Relaxed point defects in TiNb2O7 (P1)

Each is one defect in a periodic cell, named by the atoms that it adds and removes. Nearby atoms may have rearranged, and its site needn't be the most stable one. Unless it was free, the lattice is the bulk crystal's, which may come from another functional.

Ti in place of one O atom (Nb24O83Ti13, charge +2), loosely relaxed in r2SCAN:
120
Lattice="-5.6989 10.2216 0.0163 0.0029 -6.044 10.3034 9.4928 10.2189 0.0206" pbc="T T T"
Ti 0.032 0.059 0.021
Ti 3.77 16.843 0.046
Nb 0.012 3.876 0.15
Ti -1.867 6.525 0.123
Nb -1.884 10.252 0.067
Nb 5.701 10.251 0.144
Nb -1.914 14.077 0.136
Nb 1.9 14.079 0.089
Nb 5.689 14.152 0.206
O -0.06 0.351 1.771
O 1.922 6.319 1.772
O 5.726 6.296 1.779
O 1.838 10.54 1.777
O 3.73 16.524 1.824
O 3.759 3.677 1.937
O -1.866 6.331 1.859
O -1.878 10.606 1.857
O 5.766 10.648 1.922
O 0.002 3.725 1.957
O 1.907 13.93 1.958
O 5.662 13.93 2.005
O 0.217 -1.866 3.578
Nb 5.689 6.608 3.621
O 2.128 8.328 3.593
O -2.037 8.407 3.597
Nb -0.106 0.084 3.705
Nb 1.933 6.492 3.666
O 5.549 8.394 3.653
Nb 1.81 10.242 3.696
Nb 3.825 16.763 3.721
O 1.875 4.299 3.848
O 3.835 5.928 3.781
O -3.799 5.991 3.804
O 7.585 6.021 3.844
O 0.018 6.097 3.833
Nb -1.904 6.617 3.843
O 1.858 0.246 3.938
Ti 3.711 3.814 3.852
O 5.681 4.25 3.913
O -1.9 4.383 3.901
Nb -1.99 10.426 3.858
O 3.787 10.452 3.935
Nb 5.632 10.473 3.943
Nb 2.007 13.992 3.891
Ti 5.78 14.112 3.934
Nb -0.03 3.827 4.027
O 7.571 10.019 3.956
O -0.011 10.1 3.953
O 3.84 14.501 3.981
O -0.198 2.004 4.123
O 3.97 2.055 4.127
O 1.844 12.202 4.128
O 5.916 12.322 4.172
O 1.992 6.611 5.74
O 3.733 4.01 5.821
O -3.779 4.088 5.832
Ti 5.585 4.565 5.817
O 5.655 6.361 5.846
O -1.901 6.626 5.818
O 3.739 16.857 5.778
O -0.002 -0.134 5.858
O 0.039 4.108 5.918
O -1.925 10.003 5.877
O 1.928 10.047 5.865
O 5.676 10.055 5.935
O 1.657 14.188 5.968
Nb 1.937 6.456 7.548
Nb -0.033 -3.686 7.564
Nb 0 0.182 7.624
Nb -3.769 3.909 7.625
Ti -1.862 6.474 7.591
Nb 1.917 10.325 7.635
Nb 3.804 -0.05 7.65
Ti 0.04 3.912 7.699
Nb 5.718 10.313 7.727
O 3.963 1.953 7.791
O 0.001 2.098 7.759
Nb 3.889 3.791 7.806
Ti 7.642 3.831 7.849
O 3.892 6.032 7.822
O 7.535 6.008 7.779
O -3.803 6.085 7.754
O 0.012 6.095 7.752
Ti 5.721 6.576 7.828
O 1.855 12.264 7.82
O 5.703 12.27 7.832
O -1.869 4.353 8.021
O 1.906 4.357 8.014
O 3.786 14.561 8.014
O -0.028 -1.89 8.146
O -1.893 0.184 8.225
O 1.918 0.186 8.196
O -1.887 8.251 8.17
O 1.946 8.282 8.175
O 5.711 8.331 8.191
O 0.022 10.308 8.224
O 3.808 10.409 8.262
O -0.04 -3.964 9.839
O 0.019 4.21 9.823
O 7.556 4.172 9.772
O -1.897 6.251 9.831
O 5.733 6.281 9.831
O -3.82 4.227 9.854
O 3.829 4.222 9.873
O 1.925 6.245 9.866
O 0.019 0.046 10.018
O 3.81 0.006 9.993
O 1.897 10.256 10.013
O 5.692 10.246 10.076
O 1.9 -1.694 10.217
O 1.942 2.342 10.202
O -1.899 -1.661 10.271
Ti 5.704 0.477 10.275
Ti 1.907 0.555 10.292
O -1.905 2.309 10.275
O 5.688 2.287 10.302
Ti 1.859 4.202 10.318
O 0.01 8.521 10.276
O 3.798 8.525 10.268
O 3.773 12.579 10.268

Ti in place of one O atom (Nb24O83Ti13, charge +4), relaxed in r2SCAN:
120
Lattice="-5.6989 10.2216 0.0163 0.0029 -6.044 10.3034 9.4928 10.2189 0.0206" pbc="T T T"
Ti 0.033 0.026 0.017
Ti 1.885 10.276 0.034
Ti -1.893 6.538 0.121
Nb -1.877 10.265 0.069
Nb 5.673 10.263 0.08
Nb 1.906 14.092 0.08
Nb 0.019 3.939 0.224
Nb -1.889 14.091 0.179
Nb 5.69 14.131 0.217
O 3.746 16.516 1.748
O -0.038 0.302 1.766
O 1.922 6.277 1.763
O 5.754 6.316 1.76
O 1.862 10.643 1.79
O -1.913 6.322 1.858
O -1.894 10.608 1.858
O 5.708 10.58 1.865
O 0.018 3.695 2.001
O 3.875 3.741 1.978
O 5.621 13.943 2.017
O 1.891 13.953 1.958
O 2.062 8.34 3.522
Nb 1.886 6.492 3.632
Nb 5.561 6.58 3.589
O -1.996 8.39 3.619
O 5.409 8.372 3.623
Nb 3.92 16.703 3.564
Nb -0.12 0.04 3.7
O -5.452 8.303 3.655
Nb 1.806 10.25 3.687
O -3.77 5.955 3.84
O 0.007 6.034 3.816
O 3.777 5.955 3.841
Nb -1.884 6.598 3.842
O 1.847 0.205 3.933
Ti 3.811 3.837 3.928
O -1.898 4.326 3.928
O 1.912 4.279 3.882
O 7.59 6.134 3.878
O 7.552 9.928 3.884
O -0.02 10.148 3.931
Nb -2.002 10.423 3.854
Nb 5.616 10.423 3.89
Nb 1.878 13.925 3.881
O 5.733 4.359 4.009
O 3.769 10.502 3.961
Ti 5.757 14.057 3.977
O 3.764 14.535 4.012
O -0.21 1.958 4.143
O 3.937 2.069 4.133
Nb -0.01 3.781 4.087
O 5.933 12.273 4.148
O 1.779 12.201 4.374
O 1.895 6.688 5.723
Ti 7.563 6.03 5.788
O -1.869 6.616 5.825
O 1.912 9.925 5.843
O -0.042 -0.168 5.86
O -3.818 4.053 5.856
O 3.761 4.057 5.851
O 5.809 6.6 5.87
O -1.941 9.995 5.876
O 5.72 9.976 5.891
O 3.659 16.825 5.861
O 0.072 4.087 5.959
Nb 1.865 6.529 7.519
O 1.922 12.33 7.478
Nb 3.791 -0.054 7.644
Nb -0.007 0.172 7.616
Nb -3.761 3.787 7.648
Nb 3.794 3.786 7.635
Ti -1.808 6.49 7.593
Nb 1.905 10.366 7.564
Ti 0.021 3.878 7.747
O 7.592 6.026 7.68
O -3.734 6.085 7.728
O 3.805 6.069 7.735
Nb 5.736 10.184 7.679
Nb 0.161 -3.676 7.767
O 3.795 1.963 7.783
O -0.003 2.079 7.785
O 0.007 6.053 7.777
Ti 5.568 6.487 7.78
O 5.735 12.18 7.795
Ti 7.611 3.838 7.864
O -1.871 4.329 8.023
O 1.905 4.348 8.044
O 5.718 4.307 8.003
O 3.802 14.538 8.028
O 0.051 -1.875 8.172
O -1.889 0.119 8.216
O 1.903 0.161 8.22
O -1.857 8.258 8.172
O 1.906 8.321 8.165
O 5.668 8.255 8.195
O 0.015 10.41 8.174
O 3.808 10.409 8.194
O -0.029 -3.934 9.82
O -3.811 4.23 9.815
O 0.025 4.2 9.822
O 3.804 4.222 9.841
O 7.617 4.195 9.776
O -1.882 6.265 9.845
O 5.732 6.272 9.819
O 1.913 6.269 9.851
O 3.816 0.02 9.995
O 5.69 10.222 10.041
O 1.908 10.296 9.954
O 0.014 0.029 10.057
O 1.919 -1.725 10.25
Ti 5.714 0.496 10.243
O 5.723 2.301 10.213
O 3.794 8.528 10.241
O 0.024 8.563 10.236
Ti 3.786 10.785 10.219
O 3.803 12.554 10.203
O -1.899 -1.685 10.288
Ti 1.92 0.581 10.279
O -1.916 2.31 10.265
O 1.931 2.356 10.266

Ti in place of one O atom (Nb24O83Ti13, charge +6), loosely relaxed in r2SCAN:
120
Lattice="-5.6989 10.2216 0.0163 0.0029 -6.044 10.3034 9.4928 10.2189 0.0206" pbc="T T T"
O 1.89 4.461 0.014
Nb -1.891 10.236 0.046
Ti 2.063 6.648 0.117
Nb 5.773 10.284 0.072
Nb 0.043 3.834 0.203
Nb -1.885 14.11 0.187
Nb 1.923 14.099 0.196
Nb 5.717 14.089 0.162
Ti -2.021 6.535 0.251
O -0.099 0.335 1.71
O 4.153 16.524 1.737
O 5.533 6.396 1.821
O 1.865 10.603 1.765
O 2.077 6.406 1.867
O 6.006 10.442 1.894
O -2.082 10.539 1.86
O 0.036 3.557 1.995
O 3.841 3.745 1.994
O -2.105 6.361 1.951
O 5.73 13.901 1.987
O 1.897 13.97 2.009
O 9.024 8.225 3.461
Nb 3.951 16.554 3.531
Nb -0.036 -0.005 3.554
O 1.678 8.402 3.642
Nb 1.755 10.331 3.647
O -0.021 5.94 3.712
Nb 5.594 6.352 3.653
O 6.174 8.317 3.677
O -1.782 8.409 3.681
O 3.822 10.177 3.665
O 7.64 6.088 3.793
Nb 1.823 6.552 3.779
Nb -1.995 10.392 3.838
O -0.103 10.592 3.814
O 3.86 14.545 3.83
Ti 3.658 3.782 3.925
O -1.907 4.29 3.945
O 1.878 4.343 3.891
O 5.69 4.352 3.919
Nb 5.597 10.26 3.866
Ti 5.803 13.895 3.913
O 1.699 -0.257 4.043
O 3.763 6.109 4.02
Nb -1.865 6.604 3.966
O 3.366 2.024 4.084
Nb -0.039 3.712 4.052
O -3.77 6.125 4.1
O 5.992 12.115 4.088
Nb 1.936 14.025 4.076
O -0.172 1.848 4.18
O 2.063 12.214 4.204
Ti 7.67 7.997 4.925
O 7.921 9.836 4.903
O -3.895 3.94 5.771
O 3.85 3.978 5.815
O 1.798 6.69 5.78
O 6.183 6.95 5.778
O 9.145 7.053 5.751
O 1.912 10.071 5.785
O 0.084 4.041 5.922
O -1.724 6.634 5.876
O 5.453 9.903 5.865
O -1.873 10.056 5.855
O 1.992 14.407 5.929
Nb 1.902 10.376 7.549
Nb 0.025 -3.615 7.58
Nb 3.834 -0.012 7.641
Nb -3.772 3.824 7.58
Nb 3.869 3.827 7.628
O -3.793 6.08 7.558
O 3.907 6.111 7.583
Ti 5.801 6.527 7.559
Nb 1.972 6.565 7.607
Ti 7.633 3.886 7.701
Ti 0.046 4.028 7.725
Ti -1.847 6.501 7.667
Nb 5.675 10.208 7.65
O 1.924 12.297 7.697
O 3.861 1.991 7.807
O 0.008 2.133 7.774
O 0.03 6.052 7.808
O 7.646 6.074 7.817
O 5.736 12.193 7.775
O -1.88 0.078 7.957
O -1.873 4.36 7.999
O 1.958 4.376 8.044
O 5.761 4.36 7.982
O 1.94 0.172 8.147
Nb -0.002 0.324 8.121
O 3.828 14.566 8.05
O 0.066 -1.83 8.165
O -1.879 8.28 8.196
O 5.739 8.262 8.188
O 1.943 8.362 8.186
O 0.044 10.375 8.22
O 3.784 10.398 8.239
O 0.061 -3.933 9.785
O -3.792 4.213 9.769
O 0.028 4.194 9.823
O 3.869 4.248 9.846
O 7.65 4.178 9.755
O -1.926 6.284 9.849
O 1.955 6.285 9.846
O 5.772 6.267 9.839
O 5.719 10.236 9.934
O 3.849 0.036 9.98
O 0.006 0.235 10.053
O 1.929 10.279 10.128
O -1.924 2.296 10.249
O 5.742 2.299 10.196
O 1.999 2.372 10.226
Ti -5.667 4.186 10.219
Ti 3.797 10.777 10.222
O 3.832 12.547 10.235
O -1.828 -1.584 10.306
Ti 5.748 0.522 10.275
Ti 1.941 4.234 10.289
O 3.836 8.532 10.288
O 0.017 8.563 10.3

Ti in place of one O atom (Nb24O83Ti13, charge +5, atomic moments summing to 0.7 μB), loosely relaxed in r2SCAN:
120
Lattice="-5.6989 10.2216 0.0163 0.0029 -6.044 10.3034 9.4928 10.2189 0.0206" pbc="T T T"
O -1.909 4.349 0.015
Ti 1.868 10.274 0.033
Ti -1.893 6.542 0.126
Ti -5.608 10.264 0.088
Nb -1.863 10.269 0.075
Nb 5.61 10.276 0.13
Nb 0.02 3.934 0.228
Nb -1.882 14.089 0.179
Nb 5.688 14.131 0.239
O 1.933 6.262 1.745
O 5.758 6.298 1.744
O 3.737 16.504 1.748
O 0.041 0.333 1.802
O 1.855 10.645 1.781
O -1.924 6.32 1.862
O -1.889 10.604 1.862
O 5.617 10.604 1.901
O 1.884 13.817 1.857
O 0.025 3.682 2.004
O 3.929 3.757 1.981
O 5.568 13.951 2.041
O 2.056 8.341 3.502
Nb 1.889 6.494 3.606
Nb 5.557 6.599 3.56
O -5.438 8.319 3.642
O -1.988 8.393 3.615
O 5.398 8.387 3.599
Nb 3.927 16.726 3.56
Nb -0.125 0.05 3.741
Nb 1.798 10.252 3.684
Nb 1.876 13.928 3.712
O -3.777 5.953 3.849
O 0.01 6.03 3.803
O 3.786 5.953 3.828
O 7.588 6.158 3.843
Nb -1.882 6.603 3.839
O 7.545 9.941 3.835
Ti 3.807 3.839 3.928
O -1.904 4.321 3.93
O 1.926 4.268 3.878
O -0.018 10.152 3.948
Nb -2.006 10.425 3.859
Nb 5.599 10.427 3.938
O 1.852 0.216 3.966
O 3.757 10.502 4.013
Ti 5.769 14.06 3.993
O 3.949 2.076 4.121
Nb -0.006 3.784 4.081
O 5.788 4.396 4.067
O 3.7 14.566 4.067
O -0.218 1.965 4.168
O 5.932 12.279 4.168
O 1.779 12.232 4.298
Ti 7.548 6.017 5.745
O 1.911 6.673 5.691
O 3.799 4.058 5.849
O -1.877 6.615 5.822
O 9.309 6.649 5.845
O 1.901 9.975 5.839
O -0.064 -0.188 5.867
O -3.847 4.063 5.864
O 0.074 4.094 5.949
O 5.842 6.655 5.878
O 5.753 9.946 5.909
O -1.936 9.988 5.876
Nb 1.867 6.509 7.481
O 1.926 12.363 7.543
Nb 3.791 -0.065 7.64
Nb -0.012 0.166 7.625
Nb 3.8 3.774 7.631
Ti -1.807 6.487 7.586
Nb 1.907 10.397 7.564
Nb -3.759 3.78 7.652
Ti 0.019 3.871 7.733
O 7.592 5.907 7.652
O -3.746 6.093 7.721
O 3.819 6.069 7.722
Nb 5.74 10.174 7.699
Nb 0.154 -3.685 7.769
O 3.786 1.956 7.783
O -0.009 2.072 7.772
O 0.01 6.055 7.753
Ti 5.573 6.479 7.794
O 5.747 12.175 7.789
O -1.873 4.331 8.009
O 1.909 4.339 8.009
O 5.73 4.297 8.027
O 3.795 14.528 8.041
Ti 7.618 3.835 8.069
O 1.912 8.321 8.116
O 0.024 -1.889 8.184
O -1.889 0.117 8.242
O 1.897 0.146 8.217
O 5.689 8.243 8.219
O -1.852 8.253 8.173
O 0.016 10.419 8.169
O 3.816 10.414 8.195
O -0.05 -3.946 9.818
O -3.793 4.244 9.814
O 0.027 4.203 9.804
O 3.781 4.233 9.839
O -1.871 6.264 9.844
O 1.912 6.261 9.787
O 5.748 6.261 9.834
O 7.619 4.146 9.891
O 1.909 10.308 9.93
O 3.816 0.018 9.989
O 0.014 0.018 10.06
O 5.689 10.218 10.052
Ti 5.71 0.508 10.228
O 5.697 2.313 10.23
O 3.793 8.528 10.229
O 0.031 8.568 10.211
Ti 3.791 10.798 10.226
O 3.833 12.565 10.224
O 1.922 -1.75 10.253
Ti 1.921 0.582 10.265
O -1.912 2.313 10.267
O 1.925 2.356 10.258
Nb 1.909 8.049 10.265

Nb in place of one O atom (Nb25O83Ti12, charge +1), loosely relaxed in r2SCAN:
120
Lattice="-5.6989 10.2216 0.0163 0.0029 -6.044 10.3034 9.4928 10.2189 0.0206" pbc="T T T"
Ti 0.012 0.036 0.012
Ti 5.697 6.528 0.013
Ti 1.885 10.273 0.041
Ti -1.888 6.514 0.11
Nb -1.884 10.249 0.07
Nb 5.687 10.256 0.082
Nb 1.902 14.106 0.09
Nb 0.02 3.909 0.196
Nb -1.896 14.092 0.175
Nb 5.679 14.122 0.199
O 3.895 16.524 1.741
O -0.033 0.347 1.767
O -1.872 6.308 1.842
O 1.889 6.274 1.767
O 5.596 6.326 1.771
O 1.851 10.619 1.8
O -1.881 10.601 1.864
O 5.713 10.573 1.875
O 1.883 14.035 1.931
O 0.015 3.708 1.986
O 3.857 3.722 1.975
O 5.648 13.936 2.003
O 2.108 8.336 3.517
O 0.17 -1.881 3.568
O -2.039 8.379 3.604
O 5.568 8.382 3.635
O 1.903 16.278 3.617
Nb 3.886 16.725 3.624
Nb -0.091 0.072 3.69
Nb 1.922 6.506 3.662
Nb 5.633 6.576 3.688
Nb 1.802 10.27 3.716
O 3.791 5.948 3.813
O -3.757 5.951 3.783
O 0.018 6.055 3.823
Nb -1.892 6.586 3.845
O 1.866 0.201 3.947
Ti 3.835 3.851 3.93
O -1.886 4.329 3.923
O 1.923 4.283 3.88
O -0.026 10.054 3.947
O 7.576 10.062 3.948
Nb -1.977 10.417 3.864
Nb 5.621 10.43 3.895
Nb 1.902 13.948 3.909
O 5.718 4.333 4.04
O 3.773 10.435 3.966
Ti 5.748 14.083 3.959
O 3.807 14.503 4.01
O -0.139 1.992 4.145
O 3.968 2.059 4.117
Nb 0.008 3.818 4.068
O 5.879 12.289 4.14
O 1.764 12.162 4.303
O 1.898 6.679 5.735
Nb 7.607 5.866 5.756
O -1.885 6.612 5.822
O 5.716 6.585 5.843
O 3.834 16.837 5.756
O -0.007 -0.167 5.855
O 3.732 4.035 5.853
O -3.788 4.054 5.851
O 1.905 9.937 5.856
O -1.932 10.003 5.887
O 5.692 9.997 5.902
O 0.063 4.095 5.955
Nb 1.874 6.53 7.549
O 1.909 12.328 7.474
Nb -0.003 0.167 7.616
Nb 3.78 3.802 7.649
Ti -1.862 6.474 7.601
Nb 1.898 10.4 7.581
Nb 0.066 -3.699 7.698
Nb 3.798 -0.05 7.664
Nb -3.773 3.816 7.65
Ti 0.013 3.891 7.742
Ti 5.628 6.467 7.741
Nb 5.717 10.192 7.697
O 3.782 1.97 7.792
O -0.008 2.084 7.771
Ti 7.599 3.886 7.81
O -3.748 6.053 7.756
O -0.008 6.054 7.771
O 3.791 6.052 7.756
O 5.724 12.199 7.803
O 7.559 6.062 7.895
O -1.873 4.322 8.039
O 5.698 4.3 8.003
O 3.798 14.531 8.035
O -0.009 -1.886 8.136
O 1.888 4.34 8.056
O -1.893 0.143 8.194
O 1.899 0.161 8.209
O -1.88 8.252 8.165
O 1.899 8.326 8.162
O 5.695 8.255 8.174
O 0.007 10.406 8.177
O 3.799 10.411 8.204
O 0.048 -3.936 9.846
O -3.806 4.208 9.839
O 0.018 4.197 9.828
O 7.608 4.244 9.816
O 3.791 4.203 9.854
O -1.882 6.262 9.86
O 1.898 6.262 9.867
O 5.649 6.273 9.857
O 0.009 0.021 10.021
O 3.794 0.017 9.981
O 5.706 10.224 10.014
O 1.901 10.304 9.998
O 1.918 -1.714 10.231
O 5.725 2.307 10.22
O 3.793 8.537 10.219
O 0.007 8.563 10.221
O 3.78 12.575 10.224
O -1.899 -1.703 10.265
Ti 1.906 0.566 10.302
O -1.904 2.298 10.28
O 1.912 2.348 10.274
Ti 3.787 10.789 10.273

Nb in place of one O atom (Nb25O83Ti12, charge +3), loosely relaxed in r2SCAN:
120
Lattice="-5.6989 10.2216 0.0163 0.0029 -6.044 10.3034 9.4928 10.2189 0.0206" pbc="T T T"
Ti -0.022 0.179 0.004
Ti 1.862 6.595 0.02
Nb -1.962 14.071 0.027
Ti 5.657 6.423 0.113
Ti -1.962 6.508 0.109
Nb -1.951 10.237 0.065
Nb 5.67 13.988 0.099
Ti 3.751 16.623 0.107
Nb -0.041 3.919 0.175
O 5.69 8.268 0.19
Nb 5.686 10.135 0.188
Nb 1.851 14.037 0.164
O -0.115 0.237 1.739
O 5.62 6.14 1.833
O -1.924 6.339 1.844
O 1.922 6.254 1.788
O 1.845 10.575 1.765
O -1.925 10.674 1.845
O 3.699 16.739 1.819
O 3.781 3.622 1.878
O 5.606 10.866 1.915
O 5.693 13.878 1.929
O 0.017 3.77 1.959
O 1.828 13.929 1.962
O 5.488 8.43 3.351
O 2.042 8.341 3.56
O 0.21 -1.852 3.662
Nb -0.16 0.066 3.741
Ti 3.814 3.891 3.663
Nb 1.902 6.511 3.676
Nb 5.652 6.666 3.743
O -2.068 8.464 3.653
Nb 1.76 10.294 3.664
O 3.788 14.597 3.74
O 1.824 0.34 3.836
O -3.815 6.027 3.787
O -0.012 6.088 3.817
O 7.554 6.116 3.828
Nb -1.938 6.664 3.813
Nb 5.542 10.478 3.824
Ti 5.692 14.094 3.835
Nb 3.8 16.751 3.791
O 1.932 4.292 3.943
O -1.929 4.367 3.906
O 3.794 5.932 3.897
O 7.507 10.074 3.903
O -0.077 10.171 3.875
Nb -2.032 10.559 3.865
O -0.236 2.024 4.047
O 5.669 4.347 3.982
Nb 1.858 14.054 4.04
Nb -0.055 3.85 4.062
O 3.705 10.411 4.095
O 1.758 12.228 4.138
O 5.769 12.337 4.231
O 3.893 2.2 4.307
O 1.883 6.637 5.749
O 5.643 6.989 5.695
O -0.023 -0.083 5.849
O -3.957 4.176 5.764
O -1.927 6.613 5.806
O 1.718 9.971 5.847
O 3.708 16.886 5.801
O 0.047 4.085 5.944
O 5.724 9.962 5.865
O -2.01 10.064 5.867
O 2.198 14.268 5.901
O 5.506 4.402 6.817
Ti 5.598 6.612 7.394
Nb -3.8 4.037 7.538
Nb 1.856 6.451 7.549
Nb -0.074 -3.642 7.58
Nb 3.731 0.054 7.636
Nb -0.035 0.216 7.625
O 3.853 2.08 7.631
Ti -1.892 6.505 7.562
Nb 1.744 10.213 7.603
Nb 5.734 10.219 7.633
O 5.662 12.245 7.637
Ti 0.016 3.915 7.737
Nb 7.249 4.029 7.721
O 3.804 6.005 7.713
O 1.766 12.245 7.707
O -0.047 2.109 7.808
O -3.852 6.142 7.773
O -0.035 6.071 7.777
O 7.433 6.106 7.754
Nb 4.021 3.891 7.959
O -1.886 4.338 8.012
O 3.682 14.473 8.012
O -0.05 -1.875 8.122
O 1.914 4.327 8.06
O -1.934 8.289 8.132
O 3.727 10.433 8.082
Ti 3.725 12.442 8.101
O -1.911 0.159 8.204
O 1.865 0.212 8.226
O 1.886 8.267 8.166
O 5.614 8.292 8.173
O -0.087 10.356 8.236
O -0.106 -3.969 9.828
O -3.885 4.232 9.832
O -0.039 4.213 9.837
O 7.536 4.15 9.771
O -1.96 6.247 9.781
O 5.635 6.188 9.806
O 3.779 4.131 9.921
O 1.924 6.222 9.861
O 3.75 12.483 9.913
O -0.037 0.017 10.04
O 3.755 0.014 9.988
O 1.859 10.211 10.015
O 5.639 10.256 10.003
O -1.943 -1.685 10.228
O 1.856 -1.722 10.189
O 1.86 2.327 10.248
O -0.044 8.482 10.208
O -1.98 2.303 10.279
Ti 1.802 4.194 10.313
O 3.767 8.563 10.286

Nb in place of one O atom (Nb25O83Ti12, charge +5), loosely relaxed in r2SCAN:
120
Lattice="-5.6989 10.2216 0.0163 0.0029 -6.044 10.3034 9.4928 10.2189 0.0206" pbc="T T T"
Ti -1.956 6.526 0.087
Ti 5.708 6.529 0.094
Nb 5.716 10.242 0.051
Nb -1.951 10.257 0.065
Nb -1.921 14.083 0.145
Nb 5.686 14.068 0.146
Nb 1.881 14.081 0.174
Nb 0.007 3.942 0.25
O 0.011 0.175 1.766
O -1.788 6.264 1.822
O 1.732 6.38 1.771
O 1.815 10.555 1.779
O 3.771 16.766 1.799
O 5.696 6.405 1.852
O 5.876 10.497 1.879
O -2.12 10.569 1.884
O 0.002 3.63 2.01
O 3.775 3.682 1.951
O 1.879 13.899 1.986
O 5.7 13.878 1.97
O -2.113 8.367 3.529
Nb -0.004 0.16 3.635
O 2.207 8.391 3.593
Nb 3.77 16.51 3.617
O -3.798 5.964 3.732
Nb 1.929 6.539 3.658
O 5.829 8.474 3.689
Nb 1.775 10.273 3.662
O 1.894 4.347 3.843
O 3.794 5.994 3.757
O 7.543 5.982 3.835
Nb -1.92 6.573 3.784
Nb 5.682 6.62 3.82
Nb 5.502 10.432 3.846
O 3.743 10.711 3.846
O 3.787 14.511 3.806
Ti 3.763 3.851 3.869
O 5.629 4.317 3.922
O -0.002 6.05 3.896
O 9.137 8.351 3.938
O -0.102 10.071 3.871
Nb -1.939 10.382 3.854
Ti 5.798 13.985 3.882
O -1.895 4.341 3.951
O 6.201 12.19 4.043
Nb 1.781 13.986 4.036
O -0.206 1.956 4.122
O 3.604 2.008 4.079
Nb 0.004 3.872 4.096
O 1.584 12.172 4.172
O 1.759 -0.281 4.352
Nb 0.762 -1.61 5.578
O -5.538 6.676 5.701
O 1.893 6.701 5.725
O -0.535 -0.13 5.808
O -3.935 3.934 5.76
O 3.731 4.02 5.8
O 5.664 6.627 5.791
O -2.045 6.743 5.786
O 1.903 10.045 5.81
O 5.768 10.062 5.825
O 0.113 4.038 5.944
O -1.933 9.963 5.891
O 2.022 14.294 5.913
Nb 1.904 6.556 7.54
Nb -3.793 3.793 7.571
Nb 3.798 3.842 7.602
Ti -1.921 6.511 7.561
Ti 5.679 6.476 7.566
Nb 5.693 10.175 7.646
Nb 1.882 10.352 7.581
Nb -0.01 -3.769 7.656
O 0.223 -1.837 7.659
Nb 3.82 0.005 7.677
Nb -0.059 0.331 7.728
O -0.048 2.16 7.72
Ti 7.577 3.848 7.668
O -3.794 5.997 7.694
O -0.042 6.063 7.685
O 3.807 6.061 7.715
O 7.608 6.093 7.662
O 1.879 12.279 7.735
O 3.825 2.002 7.768
Ti -0.009 4.04 7.774
O 5.701 12.184 7.81
O -1.907 4.327 7.976
O 5.711 4.339 7.973
O 1.891 4.367 8.054
O 3.784 14.529 8.069
O -1.948 0.138 8.242
O 1.893 0.24 8.168
O -1.962 8.27 8.167
O 1.905 8.335 8.166
O 5.671 8.257 8.152
O 0.003 10.355 8.191
O 3.796 10.374 8.19
O 0.011 -3.822 9.739
O -3.828 4.199 9.795
O -0.025 4.212 9.81
O 7.62 4.23 9.767
O -1.92 6.256 9.821
O 1.875 6.27 9.84
O 5.706 6.252 9.814
O -0.018 0.024 9.874
O 3.801 4.22 9.857
O 3.791 0.038 10.006
O 1.898 10.249 10.027
O 5.67 10.219 10.041
O 3.779 12.529 10.137
O -1.891 -1.687 10.215
O 1.884 -1.648 10.236
O 5.718 2.304 10.196
O 1.897 2.36 10.189
Ti 3.766 10.728 10.248
Ti 3.777 14.326 10.247
Ti 1.924 0.585 10.282
O -1.918 2.302 10.279
Ti 1.904 4.228 10.286
O -0.019 8.565 10.286
O 3.791 8.564 10.321
